Relaxed point defects in GeAgPS (Pca21)

Each is one defect in a periodic cell, named by the atoms that it adds and removes. Nearby atoms may have rearranged, and its site needn't be the most stable one. Unless it was free, the lattice is the bulk crystal's, which may come from another functional.

Ag in place of one S atom (Ag17Ge16P16S15, charge -1), loosely relaxed in r2SCAN+rVV10:
64
Lattice="-6.6877 -8.0339 6.3185 6.6877 -8.0339 6.3185 -6.6877 8.0339 6.3185" pbc="T T T"
S 0.061 -2.936 2.614
Ge -0.668 -0.949 3.192
P -3.894 -7.032 5.534
P -3.88 0.971 5.519
P -0.498 -0.867 5.574
S -0.258 -5.093 5.73
S -3.225 -2.932 5.723
Ag -5.62 -2.685 5.947
Ge 0.561 -7.066 6.267
Ag 3.95 -5.182 6.331
Ge -6.096 1.038 6.318
Ge -6.039 -7.08 6.386
Ag 0.739 -2.803 6.446
Ge -2.693 -0.881 6.354
Ag -2.5 2.807 6.356
Ag -5.962 5.263 6.46
Ag -2.571 -5.326 6.722
Ag -7.542 -3.608 7.792
P 0.501 -7.022 8.646
P -8.963 -1.717 8.557
P 3.814 -8.964 8.675
P -2.845 -8.862 8.682
P -2.918 -0.969 8.704
P -6.223 0.977 8.674
P -6.214 -7.088 8.766
S 0.105 -10.91 8.93
S 3.529 -5.092 8.907
S 0.158 -2.871 8.927
S -3.117 2.937 8.861
S -3.385 -4.983 9.097
Ag -4.764 -2.788 9.278
Ag -4.176 -10.785 9.371
Ge -0.639 -8.904 9.441
Ge -6.808 -1.249 9.381
Ge -4.002 1.006 9.41
Ge 2.697 -7.075 9.459
Ag -0.887 -5.17 9.484
Ge -0.657 -0.895 9.483
Ge -4.016 -7.05 9.615
Ag -7.623 2.763 9.569
Ag 2.487 -10.758 9.665
Ag -7.627 -5.444 9.967
P -0.484 -8.92 11.787
P -7.227 -0.911 11.802
P -3.922 0.946 11.799
S -3.599 -10.964 11.856
S -3.521 -2.856 11.857
P -0.551 -0.886 11.863
P -3.776 -7.136 11.994
S -0.217 -5.062 11.993
S -0.147 -13.096 12.148
S -6.71 -5.038 12.208
S -10.21 -2.869 12.162
Ge -9.415 -0.853 12.618
Ge -2.771 -0.938 12.6
Ge -2.65 -9.142 12.674
Ge -6.002 -7.07 12.758
Ag -5.814 -2.635 12.842
Ag -2.616 -5.103 12.851
P -6.065 -7.126 15.114
S -3.346 -4.99 15.262
Ge -3.65 -7.206 15.737
Ag -7.422 -5.267 15.935
Ag -4.19 -10.768 16.043

Ag in place of one P atom (Ag17Ge16P15S16, charge +2), relaxed in r2SCAN+rVV10:
64
Lattice="-6.6877 -8.0339 6.3185 6.6877 -8.0339 6.3185 -6.6877 8.0339 6.3185" pbc="T T T"
S 0.119 -2.902 2.568
Ge -0.717 -0.973 3.183
P -0.555 -1.038 5.531
P -3.853 0.972 5.507
S -0.189 -5.091 5.715
S -3.541 -2.933 5.809
Ge -6.08 -7.034 6.235
Ag 4.201 -5.201 6.224
Ge 0.6 -7.063 6.272
Ge -2.756 -0.945 6.324
Ge -6.071 0.942 6.275
Ag -5.998 -2.892 6.435
Ag -5.886 5.24 6.447
Ag -2.572 -5.273 6.473
Ag 0.765 -2.833 6.521
Ag -2.449 2.788 6.456
P -6.15 0.927 8.647
P -2.851 -8.965 8.661
P 3.784 -9.05 8.669
P 0.493 -7.087 8.651
S 3.508 -5.236 8.696
P -2.826 -0.961 8.691
S 0.23 -10.911 8.79
Ag -6.343 -6.774 8.792
S -3.063 -5.085 8.929
S -6.506 -2.963 8.91
S -3.237 2.931 8.872
S 0.24 -2.907 8.961
Ge -0.629 -8.982 9.438
Ge -7.289 -0.953 9.44
Ge 2.695 -7.158 9.456
Ge -3.878 -7.035 9.507
Ge -0.612 -0.941 9.493
Ge -3.956 0.933 9.458
Ag -4.172 -10.795 9.572
Ag -0.667 -5.187 9.638
Ag -4.11 -2.836 9.612
Ag -7.432 2.774 9.569
Ag 2.517 -10.856 9.726
Ag -7.931 -4.789 10
S -0.127 -13.148 11.794
P -0.494 -9.009 11.805
P -7.222 -0.929 11.808
P -10.534 0.928 11.823
P -3.873 0.94 11.822
P -3.79 -7.108 11.866
P -0.52 -0.937 11.855
S -3.548 -10.96 12.03
S -6.712 -5.162 12.042
S -3.428 -2.962 12.048
S -0.198 -5.114 12.091
S -10.183 -2.96 12.069
Ge -2.692 -9.024 12.61
Ge -6.023 -7.197 12.605
Ag -5.819 -2.722 12.639
Ge -9.423 -0.966 12.61
Ge -2.741 -0.953 12.612
Ag -2.557 -5.26 12.879
P -2.808 -9.013 14.985
P -6.136 -7.105 14.975
S -3.175 -5.085 15.283
Ag -7.472 -5.153 15.608
Ge -3.926 -7.095 15.783
Ag -3.999 -10.941 15.896

Ag in place of one P atom (Ag17Ge16P15S16, charge -2), loosely relaxed in r2SCAN+rVV10:
64
Lattice="-6.6877 -8.0339 6.3185 6.6877 -8.0339 6.3185 -6.6877 8.0339 6.3185" pbc="T T T"
S 0.145 -2.942 2.645
Ge -0.675 -0.906 3.143
P -0.587 -1.071 5.533
P -3.838 0.932 5.488
S -0.192 -5.122 5.732
S -3.583 -2.935 5.716
Ag 4.266 -5.231 6.186
Ge 0.615 -7.079 6.285
Ge -6.199 -6.841 6.293
Ge -2.749 -0.991 6.311
Ge -6.05 0.953 6.296
Ag -6.039 -2.89 6.438
Ag -2.64 -5.276 6.455
Ag 0.793 -2.847 6.461
Ag -2.411 2.75 6.451
Ag -5.942 5.43 6.534
P 3.767 -9.199 8.684
P -2.883 -8.711 8.713
P 0.564 -7.125 8.661
S 3.526 -5.285 8.682
P -2.814 -0.974 8.667
P -6.151 0.865 8.675
S -0.04 -10.954 8.82
Ag -6.33 -6.826 8.753
S -3.407 2.93 8.833
S -6.528 -2.996 8.933
S -2.747 -4.938 8.955
S 0.382 -2.933 8.951
Ge -0.686 -8.946 9.427
Ge 2.761 -7.253 9.42
Ge -3.985 -6.716 9.461
Ag -4.101 -2.865 9.51
Ge -7.295 -0.992 9.468
Ge -0.585 -1.028 9.462
Ge -3.959 0.898 9.473
Ag 2.329 -10.971 9.6
Ag -4.133 -10.606 9.582
Ag -7.419 2.752 9.56
Ag -0.418 -5.238 9.767
Ag -7.949 -4.862 10.057
S -0.132 -13.018 11.542
P -0.483 -8.973 11.805
P -3.781 -7.126 11.842
P -7.233 -0.937 11.843
P -0.522 -0.816 11.79
P -10.628 0.935 11.81
P -3.855 0.9 11.838
S -3.493 -10.954 12.028
S -3.489 -2.957 12.009
S -6.659 -5.173 12.076
S -0.12 -5.063 12.221
S -10.185 -2.927 12.218
Ge -2.68 -8.992 12.619
Ge -6.004 -7.256 12.557
Ge -2.699 -0.999 12.633
Ge -9.448 -0.884 12.674
Ag -2.558 -5.258 12.814
Ag -5.832 -2.709 12.795
P -6.136 -7.192 14.92
P -2.798 -9.022 14.995
S -3.172 -5.141 15.27
Ag -7.665 -5.384 15.464
Ge -3.943 -7.128 15.794
Ag -3.865 -10.968 16.052

Ag in place of one P atom (Ag17Ge16P15S16, charge -4), loosely relaxed in r2SCAN+rVV10:
64
Lattice="-6.6877 -8.0339 6.3185 6.6877 -8.0339 6.3185 -6.6877 8.0339 6.3185" pbc="T T T"
S 0.102 -2.93 2.642
Ge -0.736 -0.923 3.332
P -3.842 0.805 5.516
S -0.202 -5.089 5.728
P -0.813 -0.997 5.674
S -4.053 -3.161 5.78
Ag 4.095 -5.095 6.223
Ge -2.968 -1.294 6.245
Ge 0.605 -7.051 6.282
Ge -6.222 -6.905 6.331
Ag -2.67 -5.262 6.331
Ge -6.023 0.925 6.269
Ag 0.652 -2.773 6.474
Ag -2.274 2.487 6.454
Ag -6.485 -3.025 6.596
Ag -5.873 5.514 6.568
P -2.846 -1.005 8.635
P 3.769 -9.157 8.7
P -2.846 -8.676 8.707
P 0.555 -7.146 8.659
S 3.484 -5.261 8.737
P -6.142 0.867 8.653
S -0.027 -11.008 8.827
Ag -6.166 -7.027 8.815
S -3.367 2.913 8.788
S -2.722 -4.873 8.852
S 0.424 -2.907 8.995
S -6.527 -3.009 9.06
Ge -0.663 -8.993 9.413
Ge -0.58 -0.978 9.38
Ge -3.941 0.884 9.439
Ag -4.163 -10.566 9.514
Ge 2.735 -7.246 9.458
Ge -7.294 -0.976 9.47
Ag -7.399 2.756 9.538
Ag 2.361 -10.925 9.614
Ge -3.85 -6.662 9.552
Ag -4.079 -2.862 9.61
Ag -0.434 -5.225 9.717
Ag -7.933 -5.048 10.07
S -0.293 -13.131 11.57
P -0.467 -9.009 11.793
P -7.254 -0.889 11.842
P -0.542 -0.839 11.751
P -10.669 0.918 11.769
P -3.873 0.93 11.819
P -3.348 -6.796 11.878
S -3.61 -10.807 11.992
S -6.575 -5.135 12.04
S 0.169 -5.025 12.129
S -3.517 -2.927 12.104
Ge -5.739 -7.283 12.236
S -10.117 -2.948 12.265
Ge -2.655 -8.866 12.557
Ge -2.701 -0.958 12.644
Ge -9.465 -0.868 12.668
Ag -5.928 -2.712 12.753
Ag -2.164 -4.955 12.987
P -6.094 -7.233 14.736
P -2.769 -8.994 14.95
S -3.18 -5.135 15.295
Ag -7.609 -5.471 15.418
Ge -3.993 -7.139 15.744
Ag -3.817 -10.905 16.101

Ag in place of one P atom (Ag17Ge16P15S16, charge +1, atomic moments summing to 0.7 μB), loosely relaxed in r2SCAN+rVV10:
64
Lattice="-6.6877 -8.0339 6.3185 6.6877 -8.0339 6.3185 -6.6877 8.0339 6.3185" pbc="T T T"
S 0.115 -2.905 2.584
Ge -0.658 -0.952 3.229
P -3.845 0.968 5.501
P -0.554 -1.054 5.571
S -0.186 -5.097 5.718
S -3.537 -2.941 5.797
Ag 4.223 -5.217 6.208
Ge 0.602 -7.07 6.274
Ge -6.127 -6.929 6.267
Ge -2.762 -0.956 6.326
Ge -6.063 0.959 6.277
Ag -5.992 -2.874 6.434
Ag -2.43 2.79 6.43
Ag -5.912 5.294 6.447
Ag -2.571 -5.287 6.469
Ag 0.788 -2.849 6.52
P -2.85 -8.967 8.664
P 3.835 -9.038 8.676
P 0.5 -7.092 8.654
S 3.5 -5.231 8.688
P -2.827 -0.967 8.69
P -6.159 0.918 8.652
S 0.226 -10.911 8.8
Ag -6.328 -6.788 8.802
S -3.271 2.92 8.841
S -3.109 -5.131 8.927
S -6.506 -2.966 8.914
S 0.227 -2.926 8.965
Ge -0.631 -8.983 9.439
Ge 2.71 -7.163 9.447
Ge -7.295 -0.965 9.445
Ge -0.613 -0.957 9.488
Ge -3.962 0.923 9.459
Ag -4.17 -10.799 9.577
Ge -3.916 -7.08 9.553
Ag -0.702 -5.209 9.629
Ag -4.101 -2.85 9.604
Ag -7.437 2.772 9.568
Ag 2.537 -10.848 9.697
Ag -7.939 -4.803 9.999
S -0.134 -13.065 11.696
P -0.485 -8.991 11.81
P -7.229 -0.93 11.814
P -0.504 -0.868 11.834
P -10.575 0.938 11.82
P -3.871 0.931 11.825
P -3.78 -7.113 11.903
S -3.531 -10.966 12.031
S -6.687 -5.168 12.032
S -0.175 -5.094 12.085
S -10.192 -2.953 12.091
S -3.432 -2.955 12.051
Ge -2.683 -9.027 12.617
Ge -6.018 -7.208 12.605
Ge -2.71 -0.956 12.608
Ge -9.442 -0.944 12.607
Ag -5.823 -2.716 12.659
Ag -2.536 -5.251 12.877
P -2.81 -9.019 14.987
P -6.137 -7.125 14.965
S -3.183 -5.104 15.285
Ag -7.507 -5.181 15.548
Ge -3.933 -7.111 15.792
Ag -4.004 -10.945 15.916

Ag in place of one P atom (Ag17Ge16P15S16, charge -1, atomic moments summing to 0.7 μB), loosely relaxed in r2SCAN+rVV10:
64
Lattice="-6.6877 -8.0339 6.3185 6.6877 -8.0339 6.3185 -6.6877 8.0339 6.3185" pbc="T T T"
S 0.133 -2.932 2.62
Ge -0.643 -0.933 3.209
P -3.835 0.953 5.494
P -0.571 -1.07 5.57
S -0.198 -5.107 5.729
S -3.582 -2.933 5.751
Ag 4.276 -5.229 6.175
Ge 0.608 -7.07 6.279
Ge -6.197 -6.819 6.284
Ge -2.759 -0.978 6.315
Ge -6.052 0.967 6.29
Ag -2.622 -5.274 6.45
Ag -2.391 2.774 6.426
Ag -6.046 -2.88 6.455
Ag 0.802 -2.856 6.483
Ag -5.938 5.408 6.493
P 3.817 -9.111 8.678
P -2.865 -8.847 8.693
P 0.54 -7.104 8.659
S 3.526 -5.259 8.672
P -2.82 -0.973 8.674
P -6.161 0.879 8.666
S 0.081 -10.936 8.824
Ag -6.324 -6.836 8.754
S -3.381 2.917 8.806
S -2.925 -5.059 8.949
S -6.513 -2.988 8.941
S 0.305 -2.944 8.956
Ge -0.655 -8.96 9.431
Ge 2.745 -7.204 9.43
Ge -3.968 -6.933 9.533
Ag -4.083 -2.869 9.546
Ge -7.299 -0.989 9.464
Ge -0.599 -1.007 9.472
Ge -3.968 0.902 9.467
Ag 2.443 -10.909 9.624
Ag -4.141 -10.713 9.594
Ag -7.426 2.756 9.567
Ag -0.555 -5.226 9.711
Ag -7.935 -4.863 10.032
S -0.124 -12.996 11.545
P -0.478 -8.969 11.809
P -7.24 -0.928 11.836
P -0.512 -0.801 11.799
P -10.628 0.942 11.814
P -3.862 0.922 11.833
P -3.775 -7.119 11.898
S -3.501 -10.962 12.04
S -6.644 -5.172 12.049
S -3.473 -2.944 12.029
S -0.129 -5.06 12.167
S -10.194 -2.935 12.17
Ge -2.674 -9.009 12.626
Ge -6.005 -7.241 12.59
Ge -2.695 -0.971 12.616
Ge -9.46 -0.9 12.642
Ag -2.54 -5.233 12.829
Ag -5.833 -2.695 12.761
P -6.138 -7.174 14.942
P -2.808 -9.024 14.999
S -3.175 -5.13 15.27
Ag -7.637 -5.328 15.459
Ge -3.942 -7.12 15.8
Ag -3.923 -10.976 15.999

Ge in place of one S atom (Ag16Ge17P16S15, charge -2), relaxed in r2SCAN+rVV10:
64
Lattice="-6.6877 -8.0339 6.3185 6.6877 -8.0339 6.3185 -6.6877 8.0339 6.3185" pbc="T T T"
S 0.119 -2.961 2.602
Ge -0.635 -0.975 3.154
P -0.472 -0.907 5.536
P -3.856 0.936 5.531
S -3.233 -2.923 5.579
S -0.21 -5.066 5.829
Ge -6.066 -7.079 6.303
Ge 0.593 -7.076 6.292
Ge -2.668 -0.928 6.32
Ge -6.065 0.918 6.343
Ag 4.128 -5.222 6.445
Ag -5.574 -2.808 6.357
Ag -2.5 2.815 6.372
Ag 0.785 -2.767 6.522
Ag -5.946 5.233 6.47
Ag -2.619 -5.279 6.582
Ge -6.595 -3.202 8.635
P -2.861 -8.976 8.651
P 3.831 -8.96 8.67
P -6.18 -7.134 8.686
P 0.497 -7.143 8.679
P -2.815 -0.945 8.679
P -6.184 0.989 8.696
S 0.051 -10.931 8.814
S 3.451 -5.113 8.906
S -3.188 2.93 8.855
S -3.253 -5.079 9.007
S 0.155 -2.905 8.969
Ge -7.189 -1.061 9.34
Ge -3.975 0.962 9.443
Ag 2.412 -10.788 9.542
Ge -0.689 -8.961 9.517
Ge -3.971 -7.101 9.487
Ge 2.68 -7.082 9.478
Ge -0.616 -0.908 9.467
Ag -4.153 -10.818 9.594
Ag -7.544 -5.321 9.619
Ag -0.832 -5.297 9.562
Ag -4.341 -2.654 9.627
Ag -7.492 2.773 9.713
P -7.209 -0.91 11.742
P -0.524 -0.926 11.844
P -10.571 0.964 11.824
P -3.865 0.975 11.812
P -0.438 -9.102 11.923
P -3.784 -7.147 11.857
S -6.764 -5.092 12.025
S -0.145 -5.146 12.024
S -3.407 -2.918 12.02
S -0.139 -13.124 12.082
S -3.519 -10.962 12.058
S -10.228 -2.927 12.055
Ge -6.007 -7.063 12.637
Ag -5.828 -2.715 12.65
Ge -9.402 -0.945 12.582
Ge -2.735 -0.915 12.618
Ge -2.669 -9.035 12.708
Ag -2.536 -5.271 12.811
P -2.792 -8.874 15.044
P -6.203 -7.015 15.004
S -3.193 -5.044 15.238
Ge -4.006 -7.019 15.776
Ag -4.087 -10.761 15.888
Ag -7.503 -5.184 15.977

Ge in place of one S atom (Ag16Ge17P16S15, charge -1, atomic moments summing to 0.6 μB), loosely relaxed in r2SCAN+rVV10:
64
Lattice="-6.6877 -8.0339 6.3185 6.6877 -8.0339 6.3185 -6.6877 8.0339 6.3185" pbc="T T T"
S 0.149 -2.954 2.573
Ge -0.617 -0.977 3.121
P -0.476 -0.914 5.503
P -3.86 0.944 5.517
S -3.302 -2.903 5.581
S -0.174 -5.073 5.827
Ge -6.068 -7.061 6.302
Ge 0.608 -7.071 6.322
Ge -2.668 -0.918 6.292
Ge -6.067 0.928 6.347
Ag 4.176 -5.237 6.442
Ag -2.542 2.799 6.426
Ag -5.906 5.252 6.436
Ag -2.595 -5.266 6.509
Ag 0.793 -2.755 6.483
Ag -5.566 -2.754 6.595
P 3.853 -8.99 8.636
P -2.859 -8.99 8.684
P -6.171 -7.117 8.679
P 0.488 -7.143 8.696
P -2.798 -0.923 8.653
P -6.185 1.008 8.708
S 0.089 -10.968 8.843
Ge -6.768 -3.218 8.764
S 3.413 -5.144 8.887
S 0.168 -2.918 8.933
S -3.177 2.935 8.892
S -3.169 -5.115 8.963
Ag -4.328 -2.747 9.251
Ge -7.248 -0.987 9.426
Ag 2.465 -10.809 9.516
Ge -0.657 -9.006 9.511
Ge -3.962 -7.094 9.483
Ge 2.68 -7.123 9.463
Ge -0.602 -0.932 9.462
Ge -3.972 0.963 9.452
Ag -4.151 -10.832 9.646
Ag -0.759 -5.273 9.639
Ag -7.612 -5.407 9.706
Ag -7.5 2.811 9.717
S -3.498 -2.876 11.836
P -7.202 -0.902 11.809
P -0.519 -0.92 11.833
P -10.558 0.951 11.83
P -3.862 0.971 11.832
P -0.444 -9.082 11.915
P -3.803 -7.109 11.853
S -0.098 -13.087 12.095
S -3.495 -10.957 12.093
S -6.799 -5.097 12.07
S -0.167 -5.132 12.086
S -10.184 -2.919 12.063
Ge -6.022 -7.074 12.631
Ge -9.396 -0.938 12.621
Ge -2.742 -0.945 12.574
Ge -2.679 -9.001 12.688
Ag -2.621 -5.148 12.728
Ag -5.848 -2.739 12.712
P -2.815 -8.878 15.035
P -6.194 -7.046 14.998
S -3.179 -5.055 15.207
Ge -3.993 -7.018 15.767
Ag -4.09 -10.773 15.913
Ag -7.483 -5.219 15.99

Ge in place of one Ag atom (Ag15Ge17P16S16, charge +3), loosely relaxed in r2SCAN+rVV10:
64
Lattice="-6.6877 -8.0339 6.3185 6.6877 -8.0339 6.3185 -6.6877 8.0339 6.3185" pbc="T T T"
S 0.125 -2.937 2.468
Ge -0.612 -0.973 3.107
P -0.563 -1.051 5.493
P -3.822 1.018 5.504
S -0.171 -5.091 5.773
S -3.847 -2.882 5.861
Ge 0.614 -7.084 6.28
Ge -6.009 -7.04 6.34
Ge -2.764 -0.871 6.337
Ge -5.995 1.005 6.339
Ag -5.884 5.318 6.342
Ge -6.07 -2.906 6.444
Ag -2.564 -5.245 6.456
Ag 4.139 -5.229 6.478
Ag 0.808 -2.805 6.525
Ag -2.471 2.794 6.553
P -2.797 -8.992 8.657
P 3.866 -8.965 8.689
P -6.134 -7.09 8.684
P 0.526 -7.095 8.664
S -6.464 -2.901 8.705
P -2.833 -0.927 8.696
P -6.145 1.004 8.689
S 0.24 -11.003 8.845
S -3.178 -5.093 8.898
S 3.509 -5.068 8.905
S -3.257 2.97 8.941
S 0.131 -2.948 8.955
Ge -0.559 -9.047 9.372
Ge -3.912 -7.084 9.448
Ge 2.745 -7.057 9.439
Ge -7.323 -0.859 9.4
Ge -0.608 -0.95 9.459
Ge -3.944 0.969 9.498
Ag -4.21 -10.751 9.581
Ag 2.609 -10.824 9.626
Ag -7.494 -5.3 9.592
Ag -0.798 -5.306 9.647
Ag -4.069 -2.798 9.662
Ag -7.446 2.831 9.652
P -0.496 -8.974 11.821
P -3.851 -7.124 11.828
P -7.188 -0.97 11.77
P -0.526 -0.827 11.834
P -10.525 0.951 11.822
S -0.16 -12.969 11.948
P -3.842 0.956 11.863
S -3.521 -10.988 12.01
S -6.819 -5.148 12.015
S -0.182 -5.119 12.085
S -10.16 -2.966 12.082
S -3.452 -2.954 12.076
Ge -2.77 -9.042 12.637
Ge -6.087 -7.146 12.587
Ge -9.402 -0.979 12.596
Ge -2.738 -0.96 12.639
Ag -5.872 -2.804 12.685
Ag -2.568 -5.301 12.812
P -2.85 -9.008 15.002
P -6.161 -7.104 14.968
S -3.161 -5.102 15.249
Ag -7.528 -5.24 15.693
Ge -3.957 -7.072 15.772
Ag -4.176 -10.809 15.991

Ge in place of one Ag atom (Ag15Ge17P16S16, charge +1), relaxed in r2SCAN+rVV10:
64
Lattice="-6.6877 -8.0339 6.3185 6.6877 -8.0339 6.3185 -6.6877 8.0339 6.3185" pbc="T T T"
S 0.158 -2.94 2.645
Ge -0.615 -0.955 3.16
P -0.567 -0.965 5.527
P -3.855 1.022 5.511
S -0.198 -5.106 5.777
S -3.706 -2.856 5.876
Ge -6.151 -2.998 6.181
Ge -6.064 -7.345 6.298
Ge 0.624 -7.085 6.268
Ag 0.877 -2.775 6.345
Ge -2.774 -0.871 6.343
Ge -6.057 1.122 6.308
Ag -2.612 -5.27 6.462
Ag 4.111 -5.243 6.517
Ag -2.503 2.815 6.477
Ag -5.804 5.192 6.55
P -2.777 -8.971 8.637
P 0.552 -7.064 8.645
P 3.88 -8.962 8.668
P -6.134 -7.142 8.652
S -6.467 -2.863 8.659
P -2.825 -0.913 8.7
P -6.143 1.015 8.672
S 0.175 -2.933 8.797
S -3.168 -5.102 8.919
S -3.188 2.965 8.904
S 0.197 -10.958 9.028
S 3.549 -5.069 8.951
Ge -3.925 -7.094 9.444
Ge 2.758 -7.055 9.448
Ge -0.592 -0.983 9.44
Ge -7.282 -0.895 9.378
Ge -0.58 -8.945 9.452
Ag -7.386 -5.243 9.53
Ge -3.941 0.99 9.48
Ag -4.119 -10.77 9.582
Ag -0.74 -5.227 9.601
Ag -4.1 -2.783 9.628
Ag 2.609 -10.778 9.691
Ag -7.5 2.782 9.651
P -0.539 -8.747 11.827
P -3.875 -7.095 11.826
P -0.542 -1.159 11.815
P -7.174 -0.962 11.762
P -10.563 0.902 11.832
P -3.843 0.954 11.842
S -0.192 -13.419 12.044
S -3.39 -10.954 12.018
S -6.826 -5.099 11.997
S -10.159 -2.931 12.031
S -0.216 -4.981 12.065
S -3.635 -2.935 12.088
Ge -2.733 -8.953 12.629
Ge -6.098 -7.089 12.594
Ge -9.369 -0.961 12.574
Ge -2.754 -0.994 12.603
Ag -2.623 -5.221 12.774
Ag -6.024 -2.797 12.873
P -2.823 -8.958 14.985
P -6.163 -7.102 14.972
S -3.197 -5.084 15.244
Ge -3.964 -7.067 15.778
Ag -4.155 -10.784 15.917
Ag -7.487 -5.273 15.894

Ge in place of one Ag atom (Ag15Ge17P16S16, charge +2, atomic moments summing to 0.6 μB), loosely relaxed in r2SCAN+rVV10:
64
Lattice="-6.6877 -8.0339 6.3185 6.6877 -8.0339 6.3185 -6.6877 8.0339 6.3185" pbc="T T T"
S 0.152 -2.931 2.551
Ge -0.612 -0.96 3.129
P -0.57 -1.006 5.504
P -3.836 1.025 5.504
S -0.186 -5.097 5.775
S -3.762 -2.871 5.87
Ge -6.04 -7.186 6.313
Ge 0.615 -7.08 6.279
Ge -6.103 -2.948 6.337
Ge -2.774 -0.873 6.335
Ge -6.024 1.062 6.324
Ag 0.844 -2.788 6.418
Ag -5.849 5.238 6.424
Ag -2.589 -5.266 6.455
Ag 4.155 -5.257 6.482
Ag -2.484 2.799 6.541
P -2.794 -8.976 8.648
P 3.872 -8.966 8.679
P -6.141 -7.106 8.664
P 0.539 -7.073 8.657
S -6.46 -2.883 8.707
P -2.826 -0.919 8.694
P -6.147 1.008 8.684
S -3.17 -5.094 8.905
S 3.522 -5.07 8.906
S 0.164 -2.942 8.861
S -3.239 2.974 8.934
S 0.215 -10.974 8.952
Ge -0.577 -8.986 9.411
Ge -3.924 -7.082 9.443
Ge 2.752 -7.056 9.44
Ge -0.599 -0.974 9.448
Ge -7.302 -0.879 9.394
Ge -3.944 0.978 9.486
Ag -4.164 -10.748 9.606
Ag -7.457 -5.268 9.564
Ag -0.768 -5.259 9.63
Ag -4.081 -2.787 9.646
Ag -7.466 2.817 9.65
Ag 2.608 -10.799 9.665
P -0.534 -8.836 11.818
P -3.87 -7.105 11.824
P -7.177 -0.966 11.773
P -0.533 -0.994 11.828
P -10.543 0.916 11.828
P -3.848 0.947 11.851
S -0.163 -13.216 11.953
S -3.438 -10.976 12.026
S -6.831 -5.125 12.008
S -0.206 -5.051 12.084
S -10.149 -2.955 12.061
S -3.544 -2.953 12.084
Ge -2.758 -8.99 12.635
Ge -6.097 -7.12 12.588
Ge -9.382 -0.973 12.587
Ge -2.749 -0.982 12.623
Ag -2.599 -5.271 12.81
Ag -5.944 -2.805 12.781
P -2.837 -8.983 14.997
P -6.162 -7.11 14.968
S -3.179 -5.091 15.257
Ge -3.961 -7.07 15.776
Ag -7.513 -5.249 15.753
Ag -4.158 -10.802 15.962
